Relaxed surfaces of CdNaSb (Pbca)

Miller indices refer to the conventional cell with roughly a = 9.8 Å, b = 8.3 Å, c = 7.9 Å. A slab's termination, or an adsorbate's site, needn't be the most stable one. Unless it was free, the lattice is the bulk crystal's, which may come from another functional.

A (001) slab (16 Cd, 16 Na and 16 Sb atoms), relaxed in r2SCAN:
48
Lattice="8.2558 0 0 0 9.8212 0 0 0 30.5308" pbc="T T F"
Na 6.397 6.138 7.704
Na 2.269 8.593 7.704
Sb 3.518 6.078 8.944
Sb 7.646 8.653 8.944
Cd 0.702 1.338 9.171
Cd 4.83 3.572 9.171
Sb 3.479 1.169 9.612
Sb 7.607 3.741 9.612
Cd 0.777 6.301 9.92
Cd 4.905 8.43 9.92
Na 6.491 0.976 11.269
Na 2.363 3.935 11.269
Na 5.864 5.951 11.459
Na 1.736 8.78 11.459
Cd 3.417 1.304 12.641
Cd 7.545 3.607 12.641
Sb 0.704 6.167 12.965
Sb 4.832 8.564 12.965
Sb 0.684 1.267 13.604
Sb 4.812 3.643 13.604
Cd 3.434 6.228 13.935
Cd 7.562 8.504 13.935
Na 5.824 0.988 15.205
Na 1.697 3.922 15.205
Na 6.559 5.899 15.326
Na 2.431 8.833 15.326
Cd 0.694 1.317 16.596
Cd 4.821 3.593 16.596
Sb 3.444 6.178 16.926
Sb 7.572 8.554 16.926
Sb 3.424 1.257 17.565
Sb 7.552 3.654 17.565
Cd 0.711 6.215 17.89
Cd 4.839 8.517 17.89
Na 6.519 1.041 19.072
Na 2.392 3.87 19.072
Na 5.893 5.887 19.262
Na 1.765 8.845 19.262
Cd 3.351 1.391 20.611
Cd 7.479 3.52 20.611
Sb 0.649 6.08 20.918
Sb 4.777 8.652 20.918
Cd 3.426 6.249 21.36
Cd 7.554 8.483 21.36
Sb 0.61 1.168 21.587
Sb 4.738 3.743 21.587
Na 5.987 1.228 22.826
Na 1.859 3.683 22.826

A (100) slab (16 Cd, 16 Na and 16 Sb atoms), relaxed in r2SCAN:
48
Lattice="7.8982 0 0 0 8.2558 0 0 0 32.4721" pbc="T T F"
Sb 5.416 0.518 7.545
Sb 1.467 3.61 7.545
Na 3.718 6.109 7.585
Na 7.667 6.274 7.585
Cd 2.663 1.129 7.908
Cd 6.612 2.999 7.908
Cd 2.452 4.752 10.007
Sb 5.483 4.801 9.963
Sb 1.534 7.582 9.963
Cd 6.401 7.632 10.007
Na 4.076 1.652 10.473
Na 0.127 2.476 10.473
Na 7.806 5.866 12.277
Na 3.857 6.518 12.277
Cd 1.351 0.661 12.615
Sb 6.26 0.708 12.635
Sb 2.311 3.419 12.635
Cd 5.3 3.467 12.615
Cd 1.331 4.827 14.936
Cd 5.28 7.557 14.936
Sb 6.259 4.837 14.955
Sb 2.31 7.547 14.955
Na 7.879 1.697 15.248
Na 3.93 2.431 15.248
Na 3.968 5.825 17.224
Na 0.019 6.558 17.224
Cd 2.618 0.699 17.536
Sb 5.588 0.709 17.517
Sb 1.639 3.419 17.517
Cd 6.567 3.429 17.536
Sb 5.587 4.836 19.837
Sb 1.638 7.547 19.837
Cd 2.599 4.789 19.857
Cd 6.548 7.595 19.857
Na 4.041 1.738 20.195
Na 0.092 2.39 20.195
Na 7.772 5.78 21.999
Na 3.822 6.604 21.999
Cd 1.497 0.624 22.465
Sb 6.364 0.673 22.509
Sb 2.415 3.455 22.509
Cd 5.446 3.504 22.465
Cd 1.286 5.257 24.564
Cd 5.236 7.127 24.564
Na 0.231 1.981 24.887
Na 4.18 2.147 24.887
Sb 6.431 4.646 24.927
Sb 2.482 7.738 24.927

A (011) slab (16 Cd, 16 Na and 16 Sb atoms), relaxed in r2SCAN:
48
Lattice="9.8212 0 0 0 11.4253 0 0 0 27.2298" pbc="T T F"
Na 2.946 2.521 8.331
Sb 6.16 10.215 8.417
Sb 1.254 11.141 8.865
Cd 5.96 1.362 9.011
Na 8.992 2.18 9.028
Na 1.241 7.765 9.373
Sb 5.873 4.007 9.523
Na 5.761 7.309 9.687
Cd 3.664 10.095 9.815
Cd 8.383 5.25 9.88
Sb 1.213 4.434 10.044
Cd 8.553 10.281 10.046
Cd 1.443 1.642 11.102
Sb 8.503 7.656 11.464
Na 3.776 4.634 11.93
Sb 3.585 8.05 11.913
Cd 6.213 2.638 12.138
Na 6.11 10.389 12.053
Sb 8.558 0.904 12.324
Cd 1.218 6.377 12.337
Na 1.006 9.999 12.309
Na 8.937 4.084 12.743
Sb 3.68 1.331 12.896
Cd 6.165 7.248 13.144
Cd 3.656 10.143 14.086
Sb 6.141 4.635 14.333
Na 0.885 1.882 14.487
Sb 1.263 5.061 14.906
Na 8.816 7.391 14.921
Cd 8.603 11.014 14.893
Cd 3.609 3.328 15.092
Na 3.711 7.002 15.177
Na 6.045 1.331 15.3
Sb 6.236 9.341 15.317
Sb 1.318 9.735 15.766
Cd 8.378 4.324 16.128
Sb 8.608 1.531 17.186
Cd 1.268 7.11 17.184
Cd 1.438 0.716 17.35
Cd 6.157 7.295 17.414
Na 4.06 10.082 17.543
Sb 3.948 1.959 17.707
Na 8.581 9.626 17.857
Na 0.829 3.786 18.202
Cd 3.862 4.604 18.219
Sb 8.567 6.25 18.365
Sb 3.661 7.175 18.813
Na 6.876 3.445 18.899

A (010) slab (16 Cd, 16 Na and 16 Sb atoms), relaxed in r2SCAN:
48
Lattice="7.8982 0 0 0 9.8212 0 0 0 30.6205" pbc="T T F"
Na 0.168 4.029 7.538
Na 3.781 8.94 7.538
Sb 1.774 1.333 8.273
Sb 2.175 6.243 8.273
Cd 6.942 1.29 8.792
Cd 4.905 6.2 8.792
Cd 2.609 3.68 9.718
Cd 1.34 8.59 9.718
Sb 5.625 3.62 9.767
Sb 6.222 8.531 9.767
Na 3.94 1.047 10.825
Na 0.009 5.958 10.825
Na 0.115 0.885 11.767
Na 3.834 5.795 11.767
Sb 1.673 3.612 12.542
Cd 6.593 3.595 12.509
Sb 2.276 8.523 12.542
Cd 5.255 8.506 12.509
Sb 5.605 1.257 13.925
Sb 6.242 6.167 13.925
Cd 2.618 1.266 13.959
Cd 1.331 6.176 13.959
Na 4.003 3.852 15.004
Na 7.844 8.763 15.004
Na 0.054 3.852 15.617
Na 3.895 8.763 15.617
Sb 1.656 1.257 16.696
Cd 6.567 1.266 16.662
Sb 2.293 6.167 16.696
Cd 5.28 6.176 16.662
Cd 2.643 3.595 18.112
Sb 5.622 3.612 18.078
Cd 1.306 8.506 18.112
Sb 6.225 8.523 18.078
Na 4.064 0.885 18.854
Na 7.784 5.795 18.854
Na 7.889 1.047 19.796
Na 3.958 5.958 19.796
Sb 1.676 3.62 20.853
Cd 6.558 3.68 20.903
Sb 2.273 8.531 20.853
Cd 5.289 8.59 20.903
Cd 2.993 1.29 21.828
Cd 0.956 6.2 21.828
Sb 5.724 1.333 22.348
Sb 6.124 6.243 22.348
Na 4.117 4.029 23.082
Na 7.73 8.94 23.082
